Relaxed surfaces of Cu2HgSiSeS3 (Cm)

Miller indices refer to the conventional cell with roughly a = 7.9 Å, b = 7.9 Å, c = 6.5 Å, beta = 126.3°. A slab's termination, or an adsorbate's site, needn't be the most stable one. Unless it was free, the lattice is the bulk crystal's, which may come from another functional.

A (001) slab (6 Cu, 3 Hg, 9 S, 3 Se and 3 Si atoms), relaxed in r2SCAN with the first 8 atoms held:
24
Lattice="5.539 0 0 -0.0145 5.539 0 0 0 28.5116" pbc="T T F"
Cu 1.412 1.516 12.283
Cu 4.012 4.123 12.283
S 2.915 0.222 13.448
S 5.31 2.624 13.448
Si 4.135 1.4 14.77
Hg 1.311 4.217 14.827
S 5.308 0.231 16.145
Se 2.883 2.649 16.229
S 0.467 2.934 7.962
S 2.592 5.065 7.962
Cu 0.957 0.916 8.795
Cu 4.611 4.579 8.795
Hg 3.933 1.601 9.205
Si 1.495 4.034 9.496
S 2.616 2.916 10.941
Se 0.217 5.308 10.948
Cu 1.218 1.372 17.588
Cu 4.156 4.318 17.588
S 0.083 2.993 18.642
S 2.531 5.448 18.642
Si 1.368 4.16 19.932
Hg 4.106 1.43 20.538
S 2.478 3.053 21.319
Se 0.201 5.324 21.484
